Relaxed surfaces of KRbSnPbBr2Cl4 (P-1)

Miller indices refer to the conventional cell with roughly a = 7.3 Å, b = 7.9 Å, c = 11.3 Å, alpha = 90.0°, beta = 90.8°, gamma = 89.1°. A slab's termination, or an adsorbate's site, needn't be the most stable one. Unless it was free, the lattice is the bulk crystal's, which may come from another functional.

A (001) slab (4 Br, 8 Cl, 2 K, 2 Pb, 2 Rb and 2 Sn atoms), relaxed in r2SCAN+rVV10 with the first 10 atoms held:
20
Lattice="7.3149 0 0 0.121 7.9087 0 0 0 25.1399" pbc="T T F"
Br 4.485 0.152 11.538
Rb 3.224 3.329 11.52
Br 6.45 4.31 11.464
K 0.49 7.288 11.47
Cl 1.256 1.515 13.58
Cl 2.23 5.535 13.709
Pb 7.222 3.949 14.327
Sn 3.625 7.904 14.327
Cl 4.899 2.364 14.944
Cl 5.873 6.384 15.074
Cl 6.136 6.404 8.441
Cl 4.776 2.805 8.554
Sn 7.041 3.989 8.748
Pb 3.682 7.898 8.833
Cl 1.353 1.518 9.608
Cl 2.293 5.691 9.567
K 7.146 0.691 16.541
Rb 3.676 4.568 16.871
Br 3.008 7.881 17.13
Br 0.39 3.782 17.223

A (11-2) slab (12 Br, 24 Cl, 6 K, 6 Pb, 6 Rb and 6 Sn atoms), relaxed in r2SCAN+rVV10:
60
Lattice="10.6911 0 0 0.9465 15.5693 0 0 0 27.218" pbc="T T F"
Br 2.974 12.32 8.339
Br 3.179 4.93 8.444
Cl 8.705 6.986 8.461
Cl 8.645 14.708 8.596
Cl 6.194 9.77 8.859
Sn 8.66 9.328 9.465
Sn 8.337 1.411 9.594
Pb 2.956 2.368 9.561
Pb 3.356 9.811 9.579
Rb 6.025 13.117 9.693
Cl 0.053 0.626 9.897
K 10.941 13.012 9.878
K 6.318 5.544 10.101
Cl 5.474 2.552 10.305
Rb 0.656 6.21 10.368
Cl 0.832 9.661 10.699
Cl 9.107 4.004 11.299
Cl 8.375 11.755 11.398
Br 3.922 7.449 11.505
Br 4.204 15.344 11.51
Br 8.091 8.011 11.826
Cl 4.172 11.156 11.822
Cl 2.277 3.506 11.911
Br 7.765 0.419 12.109
Cl 1.14 13.284 12.808
Rb 0.259 1.208 13.185
K 4.975 1.652 13.498
Cl 5.944 4.639 13.477
Sn 3.308 5.581 13.609
Pb 8.654 5.581 13.609
Sn 3.781 13.366 13.609
Pb 9.127 13.366 13.609
Cl 0.672 6.523 13.741
K 1.641 9.51 13.72
Rb 6.357 9.954 14.033
Cl 6.423 13.448 14.41
Br 9.543 10.743 15.109
Cl 4.339 7.656 15.307
Cl 2.444 0.006 15.396
Br 9.216 3.151 15.392
Br 2.694 3.713 15.713
Br 3.358 11.387 15.708
Cl 9.878 14.977 15.82
Cl 8.2 7.158 15.919
Cl 5.784 1.501 16.519
Rb 5.96 4.952 16.85
Cl 1.142 8.611 16.913
K 10.989 5.618 17.116
Cl 6.563 10.536 17.321
K 7.313 13.719 17.34
Rb 1.537 13.614 17.525
Pb 3.26 1.351 17.639
Sn 8.97 9.751 17.624
Pb 3.66 8.794 17.657
Sn 8.647 1.834 17.753
Cl 0.422 1.392 18.359
Cl 9.609 12.024 18.622
Cl 8.602 4.177 18.757
Br 3.437 6.232 18.774
Br 4.588 14.412 18.879

A (001) slab (4 Br, 8 Cl, 2 K, 2 Pb, 2 Rb and 2 Sn atoms), relaxed in r2SCAN+rVV10 with the first 10 atoms held:
20
Lattice="7.3149 0 0 0.121 7.9087 0 0 0 25.1636" pbc="T T F"
Rb 3.905 4.57 11.504
Br 2.644 7.746 11.485
K 6.639 0.611 11.554
Br 0.679 3.589 11.56
Cl 5.856 6.352 13.625
Cl 4.876 2.394 13.724
Sn 7.145 3.947 14.35
Pb 3.548 7.901 14.35
Cl 2.099 5.5 14.975
Cl 1.12 1.541 15.074
Cl 0.895 1.107 8.507
Cl 2.341 5.437 8.569
Sn 3.272 7.853 8.767
Pb 7.133 3.937 8.854
Cl 4.96 2.369 9.568
Cl 5.886 6.217 9.645
K 7.203 7.207 16.567
Rb 3.347 3.329 16.903
Br 4.029 0.023 17.219
Br 6.638 4.101 17.187

A (010) slab (8 Br, 16 Cl, 4 K, 4 Pb, 4 Rb and 4 Sn atoms), relaxed in r2SCAN+rVV10 with the first 16 atoms held:
40
Lattice="7.3149 0 0 0.1534 11.3047 0 0 0 30.8974" pbc="T T F"
Rb 3.499 2.812 12.832
Br 1.107 8.447 13.094
Pb 0.182 0.005 13.454
Sn 0.258 5.658 13.454
Br 6.724 2.869 13.813
Rb 4.333 8.503 14.075
Cl 2.504 0.624 15.039
Cl 2.527 5.033 15.007
Cl 6.283 6.383 15.859
Cl 6.301 10.564 15.889
K 0.765 2.864 16.791
Br 3.072 8.523 17.252
Sn 3.9 0.007 17.408
Pb 3.976 5.659 17.408
Br 4.881 2.795 17.564
K 7.188 8.455 18.025
Cl 6.631 5.809 8.371
Cl 6.597 10.962 8.47
Br 3.38 8.506 9.269
K 0.449 2.861 9.369
Pb 4.167 5.696 9.395
Sn 4.247 11.234 9.38
Br 4.638 2.789 9.727
K 7.397 8.352 9.982
Cl 1.623 0.687 11.192
Cl 1.708 5.051 11.206
Cl 5.21 10.77 11.749
Cl 5.254 6.255 11.793
Cl 1.661 0.86 19.079
Cl 1.661 4.898 19.198
Cl 5.547 6.212 19.604
Cl 5.592 10.759 19.591
Rb 3.971 2.793 20.894
Br 1.158 8.459 20.927
Pb 0.607 0.08 21.423
Sn 0.685 5.601 21.498
Rb 4.411 8.459 21.615
Br 7.305 2.871 22.058
Cl 3.026 0.114 22.514
Cl 3.012 5.487 22.488

A (100) slab (8 Br, 16 Cl, 4 K, 4 Pb, 4 Rb and 4 Sn atoms), relaxed in r2SCAN+rVV10 with the first 16 atoms held:
40
Lattice="7.9097 0 0 -0.0074 11.3057 0 0 0 29.6489" pbc="T T F"
Br 4.408 8.354 12.193
K 0.72 2.765 12.517
Sn 4.063 5.554 13.01
Pb 4.059 11.207 13.01
K 7.406 8.343 13.503
Br 3.718 2.753 13.827
Cl 1.678 6.26 14.346
Cl 1.646 10.441 14.386
Cl 5.651 6.148 15.263
Cl 5.68 10.558 15.3
Br 7.905 2.652 15.726
Rb 3.49 8.355 16.298
Pb 0.164 5.504 16.667
Sn 0.161 11.157 16.667
Rb 4.748 2.654 17.036
Br 0.333 8.356 17.608
Cl 5.322 11.143 8.258
Cl 5.199 5.959 8.393
Br 7.844 2.742 8.675
Rb 3.445 8.64 9.1
Sn 7.675 11.293 9.225
Pb 7.674 5.691 9.358
Rb 4.452 2.836 9.576
Br 0.156 8.436 10.326
Cl 2.45 0.502 10.814
Cl 2.387 5.014 10.897
Cl 6.618 0.559 11.5
Cl 6.553 4.905 11.658
Cl 2.772 0.204 17.909
Cl 2.862 5.186 18.021
Cl 6.484 0.497 18.849
Cl 6.527 4.767 18.89
Br 4.498 8.304 19.558
K 0.471 2.59 20.182
Pb 3.829 11.069 20.316
Sn 3.825 5.497 20.38
K 7.669 8.236 20.653
Br 3.697 2.693 20.759
Cl 1.42 5.701 21.246
Cl 1.322 10.831 21.266

A (112) slab (12 Br, 24 Cl, 6 K, 6 Pb, 6 Rb and 6 Sn atoms), relaxed in r2SCAN+rVV10 with the first 20 atoms held:
60
Lattice="10.6911 0 0 -0.7475 15.731 0 0 0 26.9998" pbc="T T F"
Br 7.12 11.916 11.839
Cl 3.374 8.704 11.928
Cl 2.556 0.777 12.003
Br 7.786 3.742 12.159
Cl 0.275 6.232 12.52
Rb 0.293 2.89 13.011
K 5.061 2.408 13.437
Pb 2.984 6.324 13.5
Sn 8.33 6.324 13.5
Cl -0.088 13.206 13.474
Pb 2.61 14.189 13.5
Sn 7.956 14.189 13.5
Cl 5.309 15.172 13.526
K 0.907 10.239 13.562
Rb 5.675 9.757 13.989
Cl 5.693 6.415 14.48
Br 8.874 8.906 14.841
Cl 3.412 11.871 14.996
Cl 2.594 3.943 15.072
Br 9.539 0.732 15.161
Cl 7.74 4.838 8.359
Cl 8.045 12.765 8.388
Br 2.195 7.334 8.532
Br 2.512 15.011 8.469
Cl 5.226 9.691 8.827
Sn 3.166 1.727 9.62
Pb 8.362 2.533 9.609
Rb 5.293 6.476 9.554
Sn 2.678 9.801 9.585
Pb 7.924 10.369 9.598
K 10.055 6.393 9.653
Cl 0.194 3.329 9.798
K 5.596 14.129 9.907
Rb -0.036 13.56 10.177
Cl 5.598 1.389 10.32
Cl -0.106 10.157 10.581
Cl 9.141 0.015 11.207
Cl 7.609 7.861 11.285
Br 3.154 12.358 11.269
Br 3.529 4.346 11.378
Br 2.439 8.301 15.622
Br 2.814 0.29 15.731
Cl 9.05 4.786 15.715
Cl 7.518 12.633 15.792
Cl 6.074 2.491 16.419
Cl 0.37 11.258 16.68
Rb 5.256 14.819 16.822
K -0.376 14.249 17.093
Cl 5.774 9.318 17.202
K 6.604 6.255 17.347
Pb 8.736 2.278 17.402
Sn 3.29 2.846 17.415
Rb 0.675 6.171 17.446
Pb 8.297 10.115 17.391
Sn 2.802 10.921 17.38
Cl 0.742 2.957 18.173
Br 3.773 5.313 18.468
Br 2.708 13.367 18.531
Cl 8.919 7.809 18.641
Cl 7.866 15.614 18.612

A (1-10) slab (8 Br, 16 Cl, 4 K, 4 Pb, 4 Rb and 4 Sn atoms), relaxed in r2SCAN+rVV10 with the first 10 atoms held:
40
Lattice="10.8554 0 0 -0.1088 11.3052 0 0 0 26.6986" pbc="T T F"
Br 8.199 2.83 11.522
K 5.101 2.813 12.574
Rb 0.268 2.758 13.199
Cl 7.009 6.327 13.279
Cl 6.974 10.507 13.328
Cl 2.938 0.696 13.371
Cl 2.903 4.876 13.42
Rb 9.644 8.445 13.499
K 4.811 8.39 14.124
Br 1.713 8.373 15.177
Cl 2.038 6.597 7.989
Cl 1.817 10.627 8.011
Rb 4.441 8.754 8.22
K -0.064 8.469 9.181
Br 7.505 8.458 9.716
Cl 4.98 0.543 9.947
Br 1.614 2.754 9.996
Cl 5.226 4.982 10.274
Sn 2.368 0.097 10.426
Pb 2.379 5.66 10.483
Pb 7.594 11.223 10.832
Sn 7.708 5.58 10.876
Br 3.074 8.436 11.282
Cl 10.287 10.741 11.311
Cl 10.581 6.204 11.378
Cl 10.187 4.999 15.321
Cl 10.481 0.462 15.387
Br 6.838 2.767 15.417
Sn 2.204 5.623 15.822
Pb 2.21 11.285 15.867
Pb 7.534 5.543 16.216
Sn 7.544 11.106 16.272
Cl 4.686 6.221 16.425
Br 8.299 8.449 16.702
Cl 4.933 10.66 16.751
Br 2.408 2.745 16.983
K 9.977 2.734 17.517
Rb 5.472 2.449 18.478
Cl 8.096 0.576 18.688
Cl 7.875 4.607 18.71

A (110) slab (8 Br, 16 Cl, 4 K, 4 Pb, 4 Rb and 4 Sn atoms), relaxed in r2SCAN+rVV10 with the first 10 atoms held:
40
Lattice="10.6911 0 0 0.0995 11.3053 0 0 0 26.8681" pbc="T T F"
Br 2.864 8.425 11.531
Rb 6.062 8.393 12.736
Cl 4.122 0.506 13.361
Cl 4.159 4.916 13.41
K 0.139 8.337 13.377
K 1.654 2.745 13.491
Cl 8.325 6.166 13.458
Cl 8.363 10.575 13.507
Rb 6.423 2.688 14.132
Br 9.621 2.657 15.337
Cl 8.829 0.82 7.97
Cl 9.186 4.967 8.024
K 6.747 3.083 8.394
Rb 0.514 2.687 9.014
Br 3.848 2.746 9.891
Cl 6.236 6.103 9.977
Br 9.695 8.393 10.201
Cl 6.086 10.558 10.313
Sn 8.839 5.693 10.476
Pb 8.79 11.224 10.507
Pb 3.523 5.539 10.893
Sn 3.482 11.169 10.94
Br 8.173 2.782 11.24
Cl 0.896 4.884 11.421
Cl 0.765 0.562 11.531
Cl 1.028 10.519 15.337
Cl 0.898 6.197 15.447
Br 4.311 8.299 15.628
Sn 9.102 11.218 15.928
Pb 8.962 5.542 15.975
Sn 3.645 5.388 16.392
Pb 3.794 11.162 16.361
Cl 6.399 0.523 16.555
Br 2.79 2.689 16.667
Cl 6.248 4.978 16.892
Br 8.637 8.335 16.978
Rb 1.28 8.394 17.854
K 5.738 7.999 18.474
Cl 3.299 6.115 18.844
Cl 3.656 10.261 18.898

A (-111) slab (12 Br, 24 Cl, 6 K, 6 Pb, 6 Rb and 6 Sn atoms), relaxed in r2SCAN+rVV10 with the first 27 atoms held:
60
Lattice="10.8554 0 0 4.9018 12.4521 0 0 0 30.813" pbc="T T F"
Cl 5.193 5.411 12.215
Pb 2.451 6.226 12.488
Sn 7.879 6.226 12.488
Cl 10.564 7.041 12.761
Cl 6.974 11.768 12.788
Br 1.719 3.394 13.187
Rb 9.644 9.978 13.826
Cl 5.187 1.424 14.098
Br 8.199 4.056 14.442
K 4.811 10.195 14.414
Cl 7.009 7.969 14.533
Sn 2.505 1.117 14.907
Pb 7.933 1.117 14.907
Cl 2.903 6.718 15.281
K 5.101 4.492 15.4
Br 12.568 10.63 15.372
Cl 10.679 0.811 15.716
Rb 11.124 4.709 15.988
Br 8.194 11.293 16.627
Cl 2.938 2.919 17.026
Cl 10.204 7.646 17.053
Pb 7.462 8.46 17.326
Sn 12.889 8.46 17.326
Cl 7.083 1.55 17.626
Cl 4.72 9.275 17.599
Br 6.729 5.628 18.025
Rb 14.655 12.212 18.664
Cl 13.049 9.332 8.214
Rb 4.532 7.295 9.234
Cl 4.92 11.831 9.273
Br 3.212 1.8 9.721
K 10.69 7.918 9.76
Cl 12.7 5.582 9.866
Sn 13.297 11.28 9.931
Pb 7.698 11.505 10.162
Cl 8.516 4.595 10.427
Br 7.497 8.363 10.419
K 10.951 2.627 10.53
Cl 10.379 10.988 10.842
Rb 6.201 2.37 11.196
Br 13.969 9.293 11.714
Cl 8.893 0.726 12.2
Cl 10.389 3.562 18.964
Br 2.399 6.061 18.984
K 5.194 0.104 19.455
Cl 11.904 9.989 19.539
Pb 2.219 3.271 19.633
Sn 7.575 3.402 19.95
Br 1.987 0.146 20.178
K 10.212 6.784 20.277
Cl 7.749 8.887 20.327
Cl 4.898 3.243 20.586
Rb 5.08 6.75 20.983
Cl 4.366 9.988 21.226
Br 7.996 0.899 21.374
Cl 7.947 5.246 21.751
Pb 12.687 10.271 22.134
Sn 7.208 10.678 22.071
Cl 9.694 11.195 22.251
Br 12.526 7.479 22.503

A (111) slab (12 Br, 24 Cl, 6 K, 6 Pb, 6 Rb and 6 Sn atoms), relaxed in r2SCAN+rVV10 with the first 28 atoms held:
60
Lattice="10.6911 0 0 5.0215 12.5839 0 0 0 31.1608" pbc="T T F"
K 5.061 5.275 12.408
Br 12.889 11.446 12.811
Cl 6.056 2.48 13.41
Cl 13.285 7.24 13.489
Pb 3.358 1.538 13.688
Sn 8.703 1.538 13.688
Cl 9.143 8.419 13.888
Cl 0.66 0.595 13.967
Br 9.539 4.213 14.566
K 6.676 10.384 14.968
Cl 6.044 6.251 15.215
Rb 11.444 10.057 15.523
Br 2.864 3.771 15.641
Cl 9.181 12.379 15.828
Sn 3.408 6.641 16.119
Pb 8.753 6.641 16.119
Cl 8.325 0.903 16.41
Br 3.952 9.511 16.597
Rb 6.062 3.225 16.715
Cl 11.462 7.031 17.023
K 10.83 2.898 17.27
Br 7.967 9.069 17.672
Cl 1.134 0.103 18.271
Cl 8.363 4.863 18.35
Sn 8.803 11.745 18.55
Pb 14.148 11.745 18.55
Cl 4.221 6.042 18.749
Cl 11.45 10.802 18.828
Br 3.178 0.562 8.473
Cl 10.854 4.374 8.727
Sn 3.184 3.249 8.88
Pb 8.29 3.947 9.01
Cl 13.945 10.874 9.122
Br 3.521 6.359 9.806
Cl 5.524 2.976 9.92
K 11.351 12.404 10.043
Cl 10.971 8.787 10.599
Rb 5.643 12.407 10.649
Cl 8.856 2.003 10.729
Br 7.967 5.821 11.08
Pb 13.771 8.985 11.074
Cl 2.294 2.894 11.314
Sn 8.399 8.916 11.392
Rb 11.254 5.605 11.715
Br 8.806 11.611 12.072
Cl 5.789 9.292 12.254
Br 4.516 2.032 19.347
K 12.575 8.018 19.691
Cl 11.832 3.811 20.103
Br 8.524 1.422 20.413
Rb 6.444 8.146 20.453
Cl 14.649 10.155 20.816
Sn 9.025 4.606 20.901
Pb 3.762 4.124 21.044
Br 9.712 7.215 21.048
Cl 8.3 11.008 21.088
Rb 1.029 0.71 21.492
Cl 6.524 5.081 21.628
K 5.799 0.166 21.691
Cl 3.637 2.126 22.893

A (11-1) slab (12 Br, 24 Cl, 6 K, 6 Pb, 6 Rb and 6 Sn atoms), relaxed in r2SCAN+rVV10 with the first 27 atoms held:
60
Lattice="10.6911 0 0 -4.8225 12.483 0 0 0 31.2688" pbc="T T F"
K 0.139 12.179 12.503
Br 7.867 6.175 12.85
Cl 5.945 2.494 13.504
Cl -2.366 10.258 13.518
Sn 3.308 3.442 13.767
Pb 8.654 3.442 13.767
Cl 0.671 4.391 14.03
Cl 4.159 9.11 14.016
Br 9.44 0.71 14.684
K 1.654 7.189 15.031
Cl 1.134 11.206 15.308
Rb 6.423 7.416 15.633
Br 2.764 1.27 15.703
Cl 4.122 5.115 15.883
Pb -1.564 10.831 16.217
Sn 3.781 10.831 16.217
Cl 8.263 4.064 16.551
Br -1.07 7.91 16.732
Rb 5.963 1.764 16.802
Cl 6.429 10.457 17.126
K 0.04 1.991 17.404
Br 2.945 8.47 17.751
Cl 8.226 0.07 18.418
Cl 1.023 4.789 18.404
Sn -1.614 5.737 18.667
Pb 3.732 5.737 18.667
Cl 6.44 6.686 18.931
Br 3.112 4.469 8.493
Cl 0.05 0.644 8.829
Sn 8.25 1.141 9.035
Pb 3.069 1.666 8.951
Cl -1.771 6.714 9.185
Br -1.447 11.126 9.831
Cl 5.525 1.978 9.984
K 6.27 5.133 10.062
Cl 6.087 8.725 10.441
Rb 0.628 5.139 10.73
Cl 8.824 2.941 10.753
Br 3.041 11.741 10.976
Sn -1.997 8.509 11.058
Pb 3.411 8.624 11.437
Cl 2.218 2.069 11.498
Rb -4.394 11.882 11.816
Br 3.806 5.856 12.145
Cl 0.807 8.248 12.233
Cl -0.74 11.339 18.958
Br 4.311 2.721 19.556
K -3.133 9.478 19.844
Cl 0.83 1.235 20.285
Br 8.426 3.571 20.637
Rb 1.51 9.446 20.61
Cl -0.964 7.3 20.798
Pb 8.953 0.469 21.02
Sn 3.637 0.738 21.322
Cl 3.267 6.488 21.293
Br 4.792 10.235 21.368
Rb 0.943 4.314 21.631
Cl 6.145 0.156 21.899
K 5.657 4.622 21.886
Cl 3.498 2.684 23.049

A (01-1) slab (8 Br, 16 Cl, 4 K, 4 Pb, 4 Rb and 4 Sn atoms), relaxed in r2SCAN+rVV10 with the first 18 atoms held:
40
Lattice="7.3149 0 0 0.0324 13.7936 0 0 0 28.8633" pbc="T T F"
Cl 1.427 3.15 12.045
Rb 3.378 0.39 12.291
Br 2.83 7.067 12.705
Cl 6.059 9.52 12.758
Cl 2.416 11.125 12.844
Br 6.635 13.668 13.127
K 6.946 6.568 13.299
Cl 5.183 3.768 13.517
Sn 0.137 2.365 14.432
Sn 3.811 9.262 14.432
Cl 2.406 0.963 15.346
K 0.676 11.956 15.564
Br 0.986 4.856 15.736
Cl 5.206 7.398 16.019
Cl 1.563 9.004 16.105
Br 4.792 11.457 16.158
Rb 4.212 4.34 16.573
Cl 6.162 1.58 16.818
Sn 3.66 13.603 8.206
Cl 2.542 5.673 8.894
Br 0.773 9.458 9.242
K 0.283 3.669 9.296
Br 4.712 1.947 9.419
Cl 1.495 0.095 9.471
Rb 4.082 8.607 9.847
Cl 4.587 12 9.886
Cl 6.046 6.045 10.399
Pb 3.737 4.755 11.136
Pb 0.161 11.333 11.19
Pb 3.909 0.187 17.623
Pb 0.32 6.833 17.829
Rb 3.805 9.07 18.507
Cl 1.812 11.988 18.592
Cl 2.583 6.193 19.021
Cl 6.078 5.128 19.188
Br 3.121 2.296 19.328
K 7.229 2.453 19.564
Cl 5.945 13.199 19.936
Br 6.904 9.429 20.018
Sn 0.522 11.778 20.748

A (011) slab (8 Br, 16 Cl, 4 K, 4 Pb, 4 Rb and 4 Sn atoms), relaxed in r2SCAN+rVV10 with the first 18 atoms held:
40
Lattice="7.3149 0 0 0.2745 13.7994 0 0 0 28.8579" pbc="T T F"
Cl 2.504 8.218 12.134
K 0.765 11.058 12.286
Br 0.954 4.251 12.536
Cl 5.151 1.793 12.798
Cl 1.395 0.198 12.874
Br 4.881 11.445 12.959
Rb 4.179 4.86 13.308
Cl 6.148 7.588 13.612
Sn 0.105 2.171 14.429
Sn 3.9 9.071 14.429
Cl 1.651 10.555 15.245
Rb 3.62 13.283 15.55
Br 2.918 6.697 15.899
Cl 6.13 4.144 15.984
Cl 2.374 2.55 16.06
Br 6.571 0.092 16.322
K 7.034 7.084 16.572
Cl 5.295 9.924 16.724
Sn 0.504 11.788 8.269
Cl 1.35 5.706 8.893
Br 2.871 1.855 9.208
Rb 3.631 7.94 9.187
Br 6.735 9.619 9.422
Cl 2.602 11.392 9.589
K 7.126 2.904 9.796
Cl 6.869 13.355 9.951
Cl 5.206 5.365 10.285
Pb 0.153 6.668 11.106
Pb 3.652 0.065 11.201
Pb 0.235 11.245 17.624
Pb 3.718 4.575 17.836
K 0.236 2.562 18.362
Cl 2.324 13.364 18.745
Cl 5.445 6.148 19.134
Br 0.803 8.986 19.211
Cl 1.569 5.127 19.255
Rb 4.149 8.89 19.596
Br 4.647 2.018 19.814
Cl 5.534 12.005 19.877
Sn 3.821 13.615 20.747

A (1-30) slab (20 Br, 40 Cl, 10 K, 10 Pb, 10 Rb and 10 Sn atoms), relaxed in r2SCAN+rVV10 with the first 39 atoms held:
100
Lattice="11.3057 0 0 0.303 23.4382 0 0 0 28.7819" pbc="T T F"
Br 8.456 2.034 12.04
Cl 0.971 18.383 12.376
Cl 5.151 18.356 12.417
Br 2.955 14.051 12.48
Sn 5.655 1.391 12.651
Pb 11.308 1.391 12.651
Pb 5.807 13.11 12.651
Sn 11.46 13.11 12.651
Br 8.658 12.17 12.823
Cl 10.643 7.838 12.927
Cl 6.463 7.865 12.886
K 2.968 9.915 13.141
Br 2.855 0.749 13.263
Cl 5.062 4.059 13.345
Cl 0.652 4.105 13.363
Rb 3.058 20.821 13.428
Rb 8.76 21.953 14.343
Cl 10.862 15.231 14.408
Cl 6.453 15.276 14.426
Br 8.659 18.587 14.508
K 8.547 9.421 14.63
Cl 0.871 11.497 14.844
Br 2.856 7.166 14.948
Cl 5.052 11.471 14.885
Pb 5.708 6.225 15.119
Sn 11.361 6.225 15.119
Sn 5.859 17.944 15.119
Pb 11.512 17.944 15.119
Br 8.559 5.284 15.291
Cl 6.363 0.98 15.354
Cl 10.544 0.953 15.395
K 2.869 3.03 15.609
Br 3.059 17.302 15.731
Cl 5.265 20.612 15.813
Cl 0.856 20.658 15.831
Rb 2.959 13.936 15.896
Rb 8.66 15.068 16.811
Cl 10.763 8.346 16.876
Cl 6.354 8.391 16.894
Cl 5.994 22.13 8.165
Cl 10.304 22.071 8.611
K 7.805 0.627 9.197
K 3.313 23.363 9.344
Rb 8.55 12.203 9.561
Cl 11.192 5.569 9.825
Br 8.592 8.71 9.788
Br 3.12 20.21 9.903
Cl 0.759 1.816 10.049
Cl 5.992 5.586 9.983
Pb 6.007 20.155 9.964
Cl 5.115 1.981 10.094
Sn 11.197 20.24 10.088
Sn 5.709 8.071 10.273
Pb 0.137 8.154 10.267
Cl 6.512 14.649 10.498
Cl 10.751 14.534 10.556
Rb 2.826 4.224 10.779
K 3.04 16.788 10.887
Br 8.776 19.252 10.862
Br 2.997 7.532 11.101
Cl 5.233 10.915 11.103
Cl 0.709 10.986 11.085
Rb 8.649 5.374 11.766
Cl 6.209 22.002 11.901
K 8.656 16.201 12.147
Cl 11.306 21.878 12.092
Br 8.573 11.627 16.974
Br 2.764 0.248 17.221
K 8.488 2.251 17.209
Pb 0.166 10.971 17.348
Sn 5.708 10.959 17.34
Cl 0.781 4.641 17.422
Cl 4.973 4.638 17.543
Pb 5.913 22.814 17.632
Sn 0.381 22.809 17.718
Br 8.763 22.04 17.766
Cl 5.495 13.886 17.88
K 3.14 19.744 18.035
Br 2.973 10.507 18.076
Cl 0.383 14.052 18.082
Cl 6.333 17.429 18.204
Cl 10.571 17.526 18.256
Rb 2.828 7.067 18.526
Br 8.457 4.784 19.133
Cl 5.99 1.557 19.34
Rb 8.539 8.037 19.347
Cl 11.028 1.53 19.386
Br 2.741 16.711 19.505
K 8.123 19.547 19.479
Cl 5.373 21.073 19.813
Cl 1.22 21.366 19.806
Pb 5.656 15.55 19.906
Sn 11.486 15.831 19.893
Sn 5.726 4.416 20.044
Pb 11.319 4.374 20.016
Cl 5.56 7.01 20.278
Cl 0.155 7.095 20.348
Br 8.408 14.981 20.298
Rb 2.956 0.428 20.547
Br 2.863 3.975 20.666

A (101) slab (8 Br, 16 Cl, 4 K, 4 Pb, 4 Rb and 4 Sn atoms), relaxed in r2SCAN+rVV10 with the first 14 atoms held:
40
Lattice="7.9097 0 0 -0.1193 13.5483 0 0 0 27.4559" pbc="T T F"
Pb 0.052 2.743 11.826
Pb 3.947 9.517 11.826
Cl 1.534 8.13 12.57
Cl 2.475 1.443 12.659
K 0.6 12.194 12.957
Rb 3.378 5.342 13.054
Cl 6.449 0.854 13.371
Cl 5.568 7.735 13.403
Br 3.599 11.477 14.053
Br 0.221 4.635 14.157
Sn 4.063 0.727 14.877
Sn 0.049 7.501 14.877
Br 7.786 10.368 15.597
Br 4.408 3.526 15.701
Br 3.327 1.998 8.139
Br 0.601 8.593 8.428
Sn 3.784 4.511 8.72
Sn 0.125 11.142 8.807
Br 7.862 0.708 9.833
Br 4.273 7.522 9.817
Cl 1.702 4.678 10.273
Cl 2.215 11.392 10.313
Rb 4.651 0.214 10.605
Cl 5.355 3.947 10.748
K 7.251 6.852 10.781
Cl 6.535 10.775 10.904
Cl 1.714 0.472 16.346
Cl 2.378 7.085 16.4
Rb 4.535 9.541 16.648
K 7.521 2.784 16.787
Cl 5.528 13.455 16.99
Cl 6.453 6.741 17.097
Pb 0.011 11.997 17.922
Pb 4.063 5.002 18.082
Cl 1.863 3.629 18.798
K 0.692 8.108 18.791
Cl 2.335 10.811 18.776
Rb 3.47 0.774 19.118
Cl 6.431 10.172 19.241
Cl 5.639 3.197 19.275

A (10-1) slab (8 Br, 16 Cl, 4 K, 4 Pb, 4 Rb and 4 Sn atoms), relaxed in r2SCAN+rVV10 with the first 14 atoms held:
40
Lattice="7.9097 0 0 0.1045 13.3817 0 0 0 27.6051" pbc="T T F"
Sn 0.056 1.957 11.914
Sn 4.063 8.648 11.914
Cl 1.678 9.969 12.647
Cl 2.446 3.206 12.732
K 0.72 6.043 13.026
Rb 3.49 12.79 13.137
Cl 6.481 3.803 13.433
Cl 5.651 10.377 13.476
Br 3.718 6.749 14.129
Br 0.228 0.125 14.233
Pb 4.067 3.914 15.004
Pb 0.164 10.605 15.004
Br 7.905 7.702 15.774
Br 4.415 1.079 15.879
Br 3.462 2.75 8.014
Br 0.622 9.637 8.332
Pb 3.775 0.141 8.76
Pb 0.254 6.98 8.836
Br 7.912 3.903 9.911
Br 4.354 10.55 9.89
Cl 1.626 0.069 10.379
Cl 2.421 6.818 10.4
Rb 4.649 4.377 10.666
Cl 5.411 0.743 10.835
K 7.372 11.222 10.85
Cl 6.592 7.382 10.984
Cl 1.671 4.272 16.427
Cl 2.533 11.095 16.459
Rb 4.675 8.68 16.714
K 7.511 1.986 16.848
Cl 5.643 4.904 17.139
Cl 6.6 11.487 17.257
Sn 0.14 6.287 18.137
Sn 4.165 13.174 18.272
Cl 1.919 1.125 18.829
Cl 2.389 7.513 18.817
K 0.902 10.285 18.937
Rb 3.383 4.075 19.185
Cl 5.54 1.584 19.336
Cl 6.659 8.113 19.293
